Relaxed structures: ZnTe/MgSe on ZnTe(001)

Each layer is strained to the substrate's lattice, and an alloy is one quasirandom cell.

A superlattice of the two layers (Mg6Se6Te6Zn6), relaxed in r2SCAN:
24
Lattice="4.3042 0 0 0 4.3042 0 0 0 35.4" pbc="T T T"
Zn 0 0 0.754
Te 2.152 0 2.272
Zn 2.152 2.152 3.796
Te 0 2.152 5.318
Zn 0 0 6.843
Te 2.152 0 8.364
Zn 2.152 2.152 9.886
Te 0 2.152 11.406
Zn 0 0 12.928
Te 2.152 0 14.45
Zn 2.152 2.152 15.974
Te 0 2.152 17.498
Mg 0 0 19.212
Se 2.152 0 20.638
Mg 2.152 2.152 22.061
Se 0 2.152 23.479
Mg 0 0 24.901
Se 2.152 0 26.32
Mg 2.152 2.152 27.742
Se 0 2.152 29.161
Mg 0 0 30.584
Se 2.152 0 32.004
Mg 2.152 2.152 33.425
Se 0 2.152 34.845
